Relaxed structures from a DFT study of the etch step (*Ge)2(*GeH)GeF + HF(g) + NH3(g) → (*Ge)2GeF2 + *GeH2 + NH3(g) (HF breaking the Ge-Ge dimer bond, with NH3 as the proton's relay) on Ge(100)-(2×1), with one H on each dimer atom

They can include metastable forms, forms that only their symmetry keeps from distorting, and reference structures, such as a clean host or a free molecule. Many lattices were held, and may come from another functional. Learned potentials proposed many of the starting structures, and made any amorphous part.

A slab (2 F, 56 Ge, 27 H and 1 N atoms), relaxed in r2SCAN+rVV10 with the first 32 atoms held:
86
Lattice="11.3135 0 0 0 11.3135 0 0 0 27.5" pbc="T T F"
H 3.677 0.849 6.007
H 9.331 0.846 6
H 4.808 1.98 6.007
H 10.467 1.982 6
H 0.846 3.674 6
H 6.505 3.677 6.007
H 1.982 4.811 6
H 7.637 4.808 6.007
H 3.674 6.503 6
H 9.334 6.505 6.007
H 4.811 7.639 6
H 10.465 7.637 6.007
H 0.849 9.334 6.007
H 6.503 9.331 6
H 1.98 10.465 6.007
H 7.639 10.467 6
Ge 2.828 0 6.937
Ge 8.485 0 6.937
Ge 0 2.828 6.937
Ge 5.657 2.828 6.937
Ge 2.828 5.657 6.937
Ge 8.485 5.657 6.937
Ge 0 8.485 6.937
Ge 5.657 8.485 6.937
Ge 1.414 1.414 8.352
Ge 7.071 1.414 8.352
Ge 4.243 4.243 8.352
Ge 9.899 4.243 8.352
Ge 1.414 7.071 8.352
Ge 7.071 7.071 8.352
Ge 4.243 9.899 8.352
Ge 9.899 9.899 8.352
Ge 11.293 0.024 9.762
Ge 8.509 2.809 9.767
Ge 2.804 2.852 9.762
Ge 0.016 5.636 9.763
Ge 5.639 5.68 9.763
Ge 2.855 8.462 9.763
Ge 8.465 8.502 9.766
Ge 5.681 11.289 9.76
Ge 4.245 1.416 11.085
Ge 7.078 4.251 11.102
Ge 9.897 7.069 11.108
Ge 1.42 9.903 11.089
Ge 9.903 1.417 11.265
Ge 1.409 4.246 11.259
Ge 4.251 7.072 11.264
Ge 7.073 9.897 11.26
Ge 2.838 0 12.458
Ge 5.659 2.829 12.451
Ge 8.483 5.659 12.497
Ge 0.007 8.492 12.456
Ge 0.002 2.834 12.735
Ge 2.824 5.662 12.71
Ge 5.665 8.487 12.736
Ge 8.49 11.309 12.718
Ge 1.504 1.335 14.016
Ge 6.996 1.49 14.004
Ge 4.307 4.162 14
Ge 1.34 7.156 14.01
Ge 9.985 9.819 14.015
Ge 4.167 9.984 14.026
Ge 9.831 4.325 14.059
Ge 7.17 7.026 14.07
Ge 6.194 5.103 15.247
Ge 5.138 0.536 15.282
Ge 3.365 2.301 15.28
Ge 7.962 3.326 15.292
Ge 10.805 6.206 15.299
Ge 9.048 7.977 15.321
Ge 2.304 9.014 15.282
Ge 0.536 10.785 15.272
H 5.529 0.167 16.734
H 2.978 2.688 16.728
H 8.284 2.876 16.729
H 11.269 5.849 16.731
H 2.675 8.632 16.734
H 0.152 11.17 16.724
H 8.685 8.41 16.754
F 5.595 5.464 16.867
F 8.502 5.658 17.259
H 9.046 5.06 17.848
H 10.524 3.596 18.087
N 9.896 4.116 18.692
H 9.317 3.442 19.182
H 10.464 4.6 19.379

A slab (2 F, 56 Ge, 27 H and 1 N atoms), relaxed in r2SCAN+rVV10 with the first 32 atoms held:
86
Lattice="11.3135 0 0 0 11.3135 0 0 0 27.5" pbc="T T F"
H 3.677 0.849 6.007
H 9.331 0.846 6
H 4.808 1.98 6.007
H 10.467 1.982 6
H 0.846 3.674 6
H 6.505 3.677 6.007
H 1.982 4.811 6
H 7.637 4.808 6.007
H 3.674 6.503 6
H 9.334 6.505 6.007
H 4.811 7.639 6
H 10.465 7.637 6.007
H 0.849 9.334 6.007
H 6.503 9.331 6
H 1.98 10.465 6.007
H 7.639 10.467 6
Ge 2.828 0 6.937
Ge 8.485 0 6.937
Ge 0 2.828 6.937
Ge 5.657 2.828 6.937
Ge 2.828 5.657 6.937
Ge 8.485 5.657 6.937
Ge 0 8.485 6.937
Ge 5.657 8.485 6.937
Ge 1.414 1.414 8.352
Ge 7.071 1.414 8.352
Ge 4.243 4.243 8.352
Ge 9.899 4.243 8.352
Ge 1.414 7.071 8.352
Ge 7.071 7.071 8.352
Ge 4.243 9.899 8.352
Ge 9.899 9.899 8.352
Ge 11.287 0.026 9.763
Ge 2.812 2.848 9.765
Ge 8.506 2.806 9.768
Ge 0.017 5.636 9.757
Ge 5.634 5.679 9.764
Ge 2.853 8.459 9.764
Ge 8.464 8.505 9.764
Ge 5.674 11.304 9.759
Ge 4.249 1.423 11.111
Ge 7.066 4.242 11.1
Ge 9.896 7.065 11.102
Ge 1.415 9.902 11.088
Ge 1.405 4.239 11.246
Ge 7.073 9.916 11.241
Ge 9.901 1.416 11.271
Ge 4.246 7.068 11.269
Ge 5.685 2.819 12.495
Ge 8.5 5.627 12.475
Ge 0.008 8.483 12.459
Ge 2.831 11.31 12.463
Ge 8.474 0.005 12.729
Ge 0.003 2.836 12.73
Ge 2.814 5.64 12.711
Ge 5.66 8.52 12.701
Ge 1.489 1.324 14.017
Ge 4.262 4.113 14.014
Ge 7.191 7.055 13.968
Ge 1.365 7.162 14.013
Ge 10.008 9.847 14.007
Ge 4.167 9.979 14.023
Ge 7.03 1.509 14.072
Ge 9.784 4.265 14.056
Ge 10.8 6.173 15.224
Ge 9.052 7.974 15.248
Ge 5.141 0.521 15.286
Ge 3.347 2.258 15.302
Ge 7.832 3.459 15.317
Ge 5.791 5.547 15.274
Ge 2.329 9 15.302
Ge 0.557 10.77 15.29
F 4.501 6.796 15.627
H 5.492 0.132 16.744
H 2.963 2.66 16.746
H 8.47 2.885 16.659
H 11.148 5.845 16.717
H 8.658 8.307 16.721
H 0.145 11.165 16.731
H 2.674 8.641 16.762
F 6.052 5.506 17.119
H 9.073 6.036 17.457
H 7.443 5.509 17.637
H 8.724 4.423 17.68
N 8.461 5.381 17.956
H 8.56 5.509 18.959

A slab (2 F, 56 Ge, 27 H and 1 N atoms), relaxed in r2SCAN+rVV10 with the first 32 atoms held:
86
Lattice="11.3135 0 0 0 11.3135 0 0 0 27.5" pbc="T T F"
H 3.677 0.849 6.007
H 9.331 0.846 6
H 4.808 1.98 6.007
H 10.467 1.982 6
H 0.846 3.674 6
H 6.505 3.677 6.007
H 1.982 4.811 6
H 7.637 4.808 6.007
H 3.674 6.503 6
H 9.334 6.505 6.007
H 4.811 7.639 6
H 10.465 7.637 6.007
H 0.849 9.334 6.007
H 6.503 9.331 6
H 1.98 10.465 6.007
H 7.639 10.467 6
Ge 2.828 0 6.937
Ge 8.485 0 6.937
Ge 0 2.828 6.937
Ge 5.657 2.828 6.937
Ge 2.828 5.657 6.937
Ge 8.485 5.657 6.937
Ge 0 8.485 6.937
Ge 5.657 8.485 6.937
Ge 1.414 1.414 8.352
Ge 7.071 1.414 8.352
Ge 4.243 4.243 8.352
Ge 9.899 4.243 8.352
Ge 1.414 7.071 8.352
Ge 7.071 7.071 8.352
Ge 4.243 9.899 8.352
Ge 9.899 9.899 8.352
Ge 11.291 0.022 9.763
Ge 2.811 2.848 9.764
Ge 8.508 2.804 9.769
Ge 0.015 5.637 9.757
Ge 5.635 5.678 9.765
Ge 2.856 8.457 9.765
Ge 8.464 8.506 9.763
Ge 5.675 11.302 9.758
Ge 4.249 1.422 11.107
Ge 7.066 4.24 11.1
Ge 9.894 7.065 11.101
Ge 1.42 9.901 11.088
Ge 1.403 4.239 11.243
Ge 7.07 9.912 11.243
Ge 9.903 1.409 11.27
Ge 4.25 7.068 11.272
Ge 5.684 2.815 12.491
Ge 8.5 5.625 12.474
Ge 0.01 8.48 12.455
Ge 2.84 11.304 12.464
Ge 8.472 0.001 12.727
Ge 0.005 2.83 12.726
Ge 2.815 5.638 12.708
Ge 5.665 8.512 12.709
Ge 1.493 1.319 14.011
Ge 4.257 4.105 14.007
Ge 7.19 7.041 13.975
Ge 1.364 7.157 14.009
Ge 10.005 9.841 14.002
Ge 4.168 9.97 14.028
Ge 7.028 1.504 14.068
Ge 9.784 4.258 14.05
Ge 10.803 6.162 15.222
Ge 9.054 7.966 15.248
Ge 5.141 0.515 15.285
Ge 3.347 2.252 15.302
Ge 7.833 3.452 15.312
Ge 5.787 5.527 15.273
Ge 2.321 8.996 15.3
Ge 0.553 10.769 15.281
F 4.506 6.788 15.624
H 5.496 0.131 16.744
H 2.961 2.659 16.745
H 8.466 2.881 16.655
H 11.155 5.834 16.713
H 8.665 8.3 16.723
H 0.141 11.169 16.721
H 2.664 8.636 16.759
F 6.034 5.472 17.121
H 9.026 6.075 17.44
H 7.421 5.49 17.64
H 8.741 4.448 17.66
N 8.447 5.394 17.944
H 8.557 5.522 18.946

A slab (2 F, 56 Ge, 27 H and 1 N atoms), relaxed in r2SCAN+rVV10 with the first 32 atoms held:
86
Lattice="11.3135 0 0 0 11.3135 0 0 0 27.5" pbc="T T F"
H 3.677 0.849 6.007
H 9.331 0.846 6
H 4.808 1.98 6.007
H 10.467 1.982 6
H 0.846 3.674 6
H 6.505 3.677 6.007
H 1.982 4.811 6
H 7.637 4.808 6.007
H 3.674 6.503 6
H 9.334 6.505 6.007
H 4.811 7.639 6
H 10.465 7.637 6.007
H 0.849 9.334 6.007
H 6.503 9.331 6
H 1.98 10.465 6.007
H 7.639 10.467 6
Ge 2.828 0 6.937
Ge 8.485 0 6.937
Ge 0 2.828 6.937
Ge 5.657 2.828 6.937
Ge 2.828 5.657 6.937
Ge 8.485 5.657 6.937
Ge 0 8.485 6.937
Ge 5.657 8.485 6.937
Ge 1.414 1.414 8.352
Ge 7.071 1.414 8.352
Ge 4.243 4.243 8.352
Ge 9.899 4.243 8.352
Ge 1.414 7.071 8.352
Ge 7.071 7.071 8.352
Ge 4.243 9.899 8.352
Ge 9.899 9.899 8.352
Ge 11.288 0.024 9.763
Ge 2.833 2.842 9.766
Ge 8.515 2.797 9.769
Ge 0.009 5.639 9.758
Ge 5.633 5.679 9.759
Ge 2.848 8.465 9.764
Ge 8.47 8.486 9.767
Ge 5.674 11.306 9.758
Ge 4.279 1.433 11.14
Ge 7.065 4.241 11.086
Ge 9.881 7.038 11.134
Ge 1.414 9.904 11.092
Ge 1.409 4.232 11.21
Ge 7.081 9.914 11.217
Ge 9.906 1.409 11.278
Ge 4.245 7.071 11.26
Ge 2.836 0.003 12.464
Ge 5.73 2.841 12.534
Ge 8.471 5.583 12.516
Ge 11.309 8.483 12.459
Ge 8.447 0.001 12.715
Ge 0.02 2.858 12.7
Ge 2.784 5.655 12.679
Ge 5.651 8.541 12.678
Ge 1.482 1.336 14.003
Ge 4.211 4.103 13.981
Ge 7.194 7.089 13.961
Ge 1.345 7.167 14.016
Ge 9.982 9.845 14
Ge 4.16 9.986 14.03
Ge 7.087 1.527 14.104
Ge 9.779 4.194 14.062
Ge 5.543 5.762 15.167
Ge 10.787 6.136 15.208
Ge 5.169 0.522 15.277
Ge 3.347 2.241 15.308
Ge 9.062 7.963 15.273
Ge 2.295 9.026 15.293
Ge 0.529 10.79 15.272
H 9.697 1.619 15.584
Ge 8.582 2.726 15.668
F 4.368 6.953 15.741
H 5.484 0.136 16.745
H 2.967 2.673 16.745
H 11.139 5.835 16.706
H 8.651 8.293 16.737
H 0.141 11.173 16.721
F 6.073 5.282 16.826
H 2.625 8.682 16.761
H 8.538 4.145 17.301
H 7.537 5.442 17.621
H 9.221 5.697 17.594
N 8.468 5.069 17.885
H 8.523 4.881 18.882

A slab (2 F, 56 Ge, 27 H and 1 N atoms), relaxed in r2SCAN+rVV10 with the first 32 atoms held:
86
Lattice="11.3135 0 0 0 11.3135 0 0 0 27.5" pbc="T T F"
H 3.677 0.849 6.007
H 9.331 0.846 6
H 4.808 1.98 6.007
H 10.467 1.982 6
H 0.846 3.674 6
H 6.505 3.677 6.007
H 1.982 4.811 6
H 7.637 4.808 6.007
H 3.674 6.503 6
H 9.334 6.505 6.007
H 4.811 7.639 6
H 10.465 7.637 6.007
H 0.849 9.334 6.007
H 6.503 9.331 6
H 1.98 10.465 6.007
H 7.639 10.467 6
Ge 2.828 0 6.937
Ge 8.485 0 6.937
Ge 0 2.828 6.937
Ge 5.657 2.828 6.937
Ge 2.828 5.657 6.937
Ge 8.485 5.657 6.937
Ge 0 8.485 6.937
Ge 5.657 8.485 6.937
Ge 1.414 1.414 8.352
Ge 7.071 1.414 8.352
Ge 4.243 4.243 8.352
Ge 9.899 4.243 8.352
Ge 1.414 7.071 8.352
Ge 7.071 7.071 8.352
Ge 4.243 9.899 8.352
Ge 9.899 9.899 8.352
Ge 11.285 0.027 9.762
Ge 2.833 2.843 9.767
Ge 8.512 2.799 9.769
Ge 0.007 5.64 9.758
Ge 5.631 5.681 9.76
Ge 2.846 8.466 9.764
Ge 8.466 8.488 9.767
Ge 5.672 11.309 9.76
Ge 4.277 1.438 11.144
Ge 7.061 4.243 11.089
Ge 9.874 7.038 11.133
Ge 1.408 9.905 11.091
Ge 1.409 4.235 11.213
Ge 7.078 9.915 11.218
Ge 9.902 1.411 11.278
Ge 4.242 7.072 11.261
Ge 2.825 0.011 12.462
Ge 5.726 2.849 12.543
Ge 8.461 5.588 12.521
Ge 11.303 8.484 12.456
Ge 8.44 0.004 12.715
Ge 0.011 2.867 12.699
Ge 2.784 5.657 12.685
Ge 5.643 8.544 12.679
Ge 1.47 1.345 14.001
Ge 4.213 4.113 13.999
Ge 7.179 7.093 13.97
Ge 1.34 7.17 14.015
Ge 9.972 9.846 13.995
Ge 4.152 9.995 14.025
Ge 7.08 1.53 14.108
Ge 9.77 4.2 14.067
Ge 5.54 5.77 15.206
Ge 10.78 6.143 15.207
Ge 5.156 0.53 15.279
Ge 3.334 2.248 15.311
Ge 9.053 7.966 15.273
Ge 2.287 9.033 15.287
Ge 0.518 10.794 15.264
H 9.694 1.623 15.58
Ge 8.577 2.727 15.674
F 4.373 6.947 15.817
H 5.471 0.137 16.745
H 2.951 2.672 16.749
H 11.134 5.845 16.707
H 8.649 8.298 16.738
H 0.132 11.171 16.715
F 6.114 5.272 16.842
H 2.615 8.691 16.754
H 8.552 4.121 17.32
H 9.275 5.656 17.611
H 7.587 5.443 17.65
N 8.508 5.046 17.908
H 8.565 4.858 18.905

A slab (2 F, 56 Ge, 27 H and 1 N atoms), relaxed in r2SCAN+rVV10 with the first 32 atoms held:
86
Lattice="11.3135 0 0 0 11.3135 0 0 0 27.5" pbc="T T F"
H 3.677 0.849 6.007
H 9.331 0.846 6
H 4.808 1.98 6.007
H 10.467 1.982 6
H 0.846 3.674 6
H 6.505 3.677 6.007
H 1.982 4.811 6
H 7.637 4.808 6.007
H 3.674 6.503 6
H 9.334 6.505 6.007
H 4.811 7.639 6
H 10.465 7.637 6.007
H 0.849 9.334 6.007
H 6.503 9.331 6
H 1.98 10.465 6.007
H 7.639 10.467 6
Ge 2.828 0 6.937
Ge 8.485 0 6.937
Ge 0 2.828 6.937
Ge 5.657 2.828 6.937
Ge 2.828 5.657 6.937
Ge 8.485 5.657 6.937
Ge 0 8.485 6.937
Ge 5.657 8.485 6.937
Ge 1.414 1.414 8.352
Ge 7.071 1.414 8.352
Ge 4.243 4.243 8.352
Ge 9.899 4.243 8.352
Ge 1.414 7.071 8.352
Ge 7.071 7.071 8.352
Ge 4.243 9.899 8.352
Ge 9.899 9.899 8.352
Ge 11.289 0.028 9.76
Ge 2.82 2.847 9.766
Ge 8.511 2.806 9.768
Ge 0 5.644 9.758
Ge 5.631 5.686 9.763
Ge 2.85 8.467 9.765
Ge 8.467 8.484 9.765
Ge 5.671 11.307 9.758
Ge 4.265 1.434 11.128
Ge 7.072 4.253 11.094
Ge 9.877 7.045 11.137
Ge 1.411 9.905 11.087
Ge 1.402 4.247 11.216
Ge 7.065 9.893 11.214
Ge 9.901 1.415 11.269
Ge 4.246 7.074 11.268
Ge 2.831 0.004 12.459
Ge 5.702 2.858 12.507
Ge 8.46 5.611 12.538
Ge 11.31 8.487 12.455
Ge 0.02 2.853 12.705
Ge 2.778 5.667 12.681
Ge 5.661 8.524 12.71
Ge 8.468 11.277 12.68
Ge 1.487 1.337 14.005
Ge 7.013 1.438 14.005
Ge 4.22 4.13 13.979
Ge 7.202 7.089 14.036
Ge 1.321 7.157 14.013
Ge 9.974 9.823 14.003
Ge 4.147 9.981 14.029
Ge 9.858 4.297 14.067
Ge 5.534 5.757 15.228
Ge 5.13 0.523 15.284
Ge 3.342 2.272 15.301
Ge 10.812 6.182 15.328
Ge 9.076 7.975 15.34
Ge 2.281 9.018 15.283
Ge 0.522 10.79 15.257
Ge 8.511 2.755 15.391
F 4.346 6.971 15.724
H 9.482 1.78 16.081
H 7.706 3.455 16.485
H 5.514 0.154 16.736
H 2.969 2.687 16.741
H 0.008 5.833 16.738
H 0.124 11.185 16.7
F 5.948 5.175 16.841
H 8.665 8.423 16.757
H 2.607 8.688 16.752
H 7.714 5.537 17.758
N 8.724 5.644 17.772
H 9.106 4.78 18.144
H 8.946 6.372 18.444

A slab (2 F, 56 Ge, 27 H and 1 N atoms), relaxed in r2SCAN+rVV10 with the first 32 atoms held:
86
Lattice="11.3135 0 0 0 11.3135 0 0 0 27.5" pbc="T T F"
H 3.677 0.849 6.007
H 9.331 0.846 6
H 4.808 1.98 6.007
H 10.467 1.982 6
H 0.846 3.674 6
H 6.505 3.677 6.007
H 1.982 4.811 6
H 7.637 4.808 6.007
H 3.674 6.503 6
H 9.334 6.505 6.007
H 4.811 7.639 6
H 10.465 7.637 6.007
H 0.849 9.334 6.007
H 6.503 9.331 6
H 1.98 10.465 6.007
H 7.639 10.467 6
Ge 2.828 0 6.937
Ge 8.485 0 6.937
Ge 0 2.828 6.937
Ge 5.657 2.828 6.937
Ge 2.828 5.657 6.937
Ge 8.485 5.657 6.937
Ge 0 8.485 6.937
Ge 5.657 8.485 6.937
Ge 1.414 1.414 8.352
Ge 7.071 1.414 8.352
Ge 4.243 4.243 8.352
Ge 9.899 4.243 8.352
Ge 1.414 7.071 8.352
Ge 7.071 7.071 8.352
Ge 4.243 9.899 8.352
Ge 9.899 9.899 8.352
Ge 11.286 0.025 9.762
Ge 2.812 2.849 9.766
Ge 8.503 2.807 9.767
Ge 0.022 5.635 9.761
Ge 5.633 5.676 9.763
Ge 2.85 8.461 9.763
Ge 8.46 8.512 9.762
Ge 5.677 11.299 9.763
Ge 4.247 1.42 11.109
Ge 7.064 4.24 11.103
Ge 9.9 7.074 11.086
Ge 1.414 9.903 11.085
Ge 9.895 1.415 11.267
Ge 1.414 4.241 11.26
Ge 4.243 7.065 11.262
Ge 7.07 9.91 11.26
Ge 5.663 2.829 12.499
Ge 8.491 5.655 12.452
Ge 0.001 8.488 12.455
Ge 2.828 11.308 12.457
Ge 8.478 0.007 12.739
Ge 0.002 2.827 12.721
Ge 2.827 5.65 12.73
Ge 5.65 8.495 12.709
Ge 1.492 1.328 14.011
Ge 9.818 4.316 14.013
Ge 7.162 7.02 13.993
Ge 1.331 7.151 14.014
Ge 9.983 9.819 14.017
Ge 4.165 9.98 14.015
Ge 6.989 1.488 14.072
Ge 4.291 4.147 14.063
Ge 6.228 5.122 15.223
Ge 5.122 0.502 15.318
Ge 3.348 2.256 15.306
Ge 7.992 3.343 15.319
Ge 10.782 6.182 15.272
Ge 9.021 7.957 15.278
Ge 2.303 9.009 15.275
Ge 0.534 10.779 15.277
H 5.472 0.051 16.748
H 2.895 2.63 16.737
H 11.166 5.803 16.724
H 8.631 8.335 16.725
H 2.683 8.627 16.727
H 0.156 11.162 16.729
H 8.42 3.025 16.757
F 5.821 5.753 16.852
F 5.728 2.74 17.215
H 5.218 3.295 17.912
H 4.779 5.103 18.378
H 3.512 4.119 18.772
N 4.521 4.212 18.798
H 4.818 4.204 19.766

A slab (2 F, 56 Ge, 27 H and 1 N atoms), relaxed in r2SCAN+rVV10 with the first 32 atoms held:
86
Lattice="11.3135 0 0 0 11.3135 0 0 0 27.5" pbc="T T F"
H 3.677 0.849 6.007
H 9.331 0.846 6
H 4.808 1.98 6.007
H 10.467 1.982 6
H 0.846 3.674 6
H 6.505 3.677 6.007
H 1.982 4.811 6
H 7.637 4.808 6.007
H 3.674 6.503 6
H 9.334 6.505 6.007
H 4.811 7.639 6
H 10.465 7.637 6.007
H 0.849 9.334 6.007
H 6.503 9.331 6
H 1.98 10.465 6.007
H 7.639 10.467 6
Ge 2.828 0 6.937
Ge 8.485 0 6.937
Ge 0 2.828 6.937
Ge 5.657 2.828 6.937
Ge 2.828 5.657 6.937
Ge 8.485 5.657 6.937
Ge 0 8.485 6.937
Ge 5.657 8.485 6.937
Ge 1.414 1.414 8.352
Ge 7.071 1.414 8.352
Ge 4.243 4.243 8.352
Ge 9.899 4.243 8.352
Ge 1.414 7.071 8.352
Ge 7.071 7.071 8.352
Ge 4.243 9.899 8.352
Ge 9.899 9.899 8.352
Ge 11.289 0.022 9.762
Ge 2.811 2.85 9.766
Ge 8.503 2.806 9.767
Ge 0.022 5.636 9.76
Ge 5.633 5.677 9.763
Ge 2.85 8.46 9.764
Ge 8.46 8.512 9.762
Ge 5.678 11.298 9.763
Ge 4.246 1.418 11.107
Ge 7.062 4.238 11.102
Ge 9.899 7.075 11.085
Ge 1.414 9.901 11.09
Ge 9.898 1.414 11.266
Ge 1.415 4.243 11.259
Ge 4.243 7.065 11.265
Ge 7.071 9.91 11.26
Ge 8.49 5.655 12.448
Ge 5.658 2.83 12.497
Ge -0.001 8.486 12.457
Ge 2.826 11.31 12.46
Ge 8.481 0.006 12.738
Ge 0.007 2.825 12.72
Ge 2.825 5.652 12.733
Ge 5.649 8.498 12.709
Ge 1.499 1.333 14.017
Ge 9.823 4.317 14.006
Ge 7.162 7.02 13.989
Ge 1.331 7.153 14.019
Ge 9.982 9.818 14.02
Ge 4.164 9.982 14.017
Ge 6.985 1.483 14.064
Ge 4.282 4.142 14.064
Ge 6.22 5.122 15.211
Ge 5.12 0.505 15.32
Ge 3.347 2.261 15.326
Ge 7.99 3.341 15.299
Ge 10.783 6.179 15.275
Ge 9.02 7.952 15.28
Ge 2.302 9.013 15.278
Ge 0.534 10.782 15.276
H 5.482 0.045 16.744
H 2.899 2.641 16.75
H 8.427 3.017 16.737
H 11.155 5.795 16.729
H 8.627 8.329 16.728
H 2.678 8.634 16.73
H 0.153 11.163 16.727
F 5.85 5.745 16.853
F 5.688 2.713 17.261
H 6.065 3.252 18.038
H 6.497 5.056 18.555
N 6.604 4.173 19.053
H 7.582 4.039 19.278
H 6.08 4.222 19.919

A slab (2 F, 56 Ge, 27 H and 1 N atoms), relaxed in r2SCAN+rVV10 with the first 32 atoms held:
86
Lattice="11.3135 0 0 0 11.3135 0 0 0 27.5" pbc="T T F"
H 3.677 0.849 6.007
H 9.331 0.846 6
H 4.808 1.98 6.007
H 10.467 1.982 6
H 0.846 3.674 6
H 6.505 3.677 6.007
H 1.982 4.811 6
H 7.637 4.808 6.007
H 3.674 6.503 6
H 9.334 6.505 6.007
H 4.811 7.639 6
H 10.465 7.637 6.007
H 0.849 9.334 6.007
H 6.503 9.331 6
H 1.98 10.465 6.007
H 7.639 10.467 6
Ge 2.828 0 6.937
Ge 8.485 0 6.937
Ge 0 2.828 6.937
Ge 5.657 2.828 6.937
Ge 2.828 5.657 6.937
Ge 8.485 5.657 6.937
Ge 0 8.485 6.937
Ge 5.657 8.485 6.937
Ge 1.414 1.414 8.352
Ge 7.071 1.414 8.352
Ge 4.243 4.243 8.352
Ge 9.899 4.243 8.352
Ge 1.414 7.071 8.352
Ge 7.071 7.071 8.352
Ge 4.243 9.899 8.352
Ge 9.899 9.899 8.352
Ge 11.287 0.022 9.762
Ge 2.811 2.849 9.766
Ge 8.503 2.806 9.768
Ge 0.024 5.633 9.76
Ge 5.633 5.675 9.764
Ge 2.85 8.459 9.763
Ge 8.461 8.51 9.762
Ge 5.676 11.299 9.764
Ge 4.243 1.418 11.108
Ge 7.06 4.236 11.104
Ge 9.897 7.068 11.086
Ge 1.409 9.895 11.088
Ge 9.892 1.409 11.267
Ge 1.41 4.237 11.26
Ge 4.238 7.061 11.264
Ge 7.066 9.905 11.259
Ge 5.657 2.825 12.501
Ge 8.486 5.652 12.453
Ge 11.308 8.481 12.457
Ge 2.82 11.307 12.456
Ge 8.473 0.001 12.74
Ge 11.31 2.824 12.721
Ge 2.821 5.647 12.732
Ge 5.646 8.494 12.71
Ge 1.488 1.328 14.013
Ge 9.812 4.312 14.015
Ge 7.159 7.018 13.995
Ge 1.325 7.146 14.019
Ge 9.977 9.813 14.021
Ge 4.161 9.982 14.014
Ge 6.983 1.483 14.074
Ge 4.286 4.145 14.065
Ge 6.223 5.12 15.221
Ge 5.115 0.502 15.325
Ge 3.341 2.257 15.313
Ge 7.986 3.34 15.321
Ge 10.776 6.176 15.279
Ge 9.016 7.951 15.287
Ge 2.301 9.007 15.274
Ge 0.531 10.775 15.276
H 2.886 2.633 16.742
H 11.158 5.797 16.731
H 8.622 8.328 16.734
H 2.681 8.628 16.727
H 0.154 11.159 16.728
H 5.468 0.05 16.753
H 8.407 3.031 16.762
F 5.819 5.759 16.847
F 5.703 2.75 17.237
H 5.198 3.313 17.928
H 4.714 5.126 18.338
N 4.508 4.247 18.811
H 3.503 4.125 18.858
H 4.87 4.296 19.755

A slab (2 F, 56 Ge, 27 H and 1 N atoms), relaxed in r2SCAN+rVV10 with the first 32 atoms held:
86
Lattice="11.3135 0 0 0 11.3135 0 0 0 27.5" pbc="T T F"
H 3.677 0.849 6.007
H 9.331 0.846 6
H 4.808 1.98 6.007
H 10.467 1.982 6
H 0.846 3.674 6
H 6.505 3.677 6.007
H 1.982 4.811 6
H 7.637 4.808 6.007
H 3.674 6.503 6
H 9.334 6.505 6.007
H 4.811 7.639 6
H 10.465 7.637 6.007
H 0.849 9.334 6.007
H 6.503 9.331 6
H 1.98 10.465 6.007
H 7.639 10.467 6
Ge 2.828 0 6.937
Ge 8.485 0 6.937
Ge 0 2.828 6.937
Ge 5.657 2.828 6.937
Ge 2.828 5.657 6.937
Ge 8.485 5.657 6.937
Ge 0 8.485 6.937
Ge 5.657 8.485 6.937
Ge 1.414 1.414 8.352
Ge 7.071 1.414 8.352
Ge 4.243 4.243 8.352
Ge 9.899 4.243 8.352
Ge 1.414 7.071 8.352
Ge 7.071 7.071 8.352
Ge 4.243 9.899 8.352
Ge 9.899 9.899 8.352
Ge 11.287 0.025 9.762
Ge 8.503 2.806 9.767
Ge 2.811 2.85 9.765
Ge 0.024 5.634 9.76
Ge 5.634 5.676 9.763
Ge 2.851 8.46 9.763
Ge 8.461 8.511 9.763
Ge 5.677 11.3 9.763
Ge 4.248 1.423 11.107
Ge 7.066 4.241 11.103
Ge 9.904 7.075 11.086
Ge 1.416 9.903 11.086
Ge 9.896 1.416 11.267
Ge 1.415 4.242 11.26
Ge 4.244 7.066 11.262
Ge 7.072 9.911 11.259
Ge 2.827 -0.001 12.456
Ge 5.663 2.831 12.497
Ge 8.493 5.657 12.452
Ge 0.002 8.49 12.456
Ge 8.478 0.008 12.739
Ge 0.003 2.829 12.723
Ge 2.826 5.653 12.731
Ge 5.65 8.498 12.708
Ge 1.495 1.332 14.014
Ge 9.82 4.319 14.016
Ge 7.161 7.021 13.992
Ge 1.332 7.154 14.018
Ge 9.982 9.82 14.018
Ge 4.167 9.987 14.013
Ge 6.991 1.494 14.07
Ge 4.289 4.148 14.061
Ge 6.221 5.127 15.221
Ge 5.125 0.508 15.319
Ge 3.349 2.261 15.313
Ge 7.989 3.351 15.32
Ge 10.783 6.185 15.277
Ge 9.02 7.957 15.28
Ge 2.305 9.014 15.274
Ge 0.534 10.781 15.277
H 5.477 0.055 16.748
H 2.899 2.635 16.744
H 11.163 5.806 16.73
H 8.627 8.335 16.727
H 2.684 8.633 16.726
H 0.157 11.163 16.73
H 8.409 3.034 16.76
F 5.809 5.755 16.849
F 5.71 2.751 17.239
H 5.236 3.307 17.953
H 4.788 5.121 18.412
N 4.586 4.239 18.878
H 3.582 4.131 18.96
H 4.981 4.266 19.811
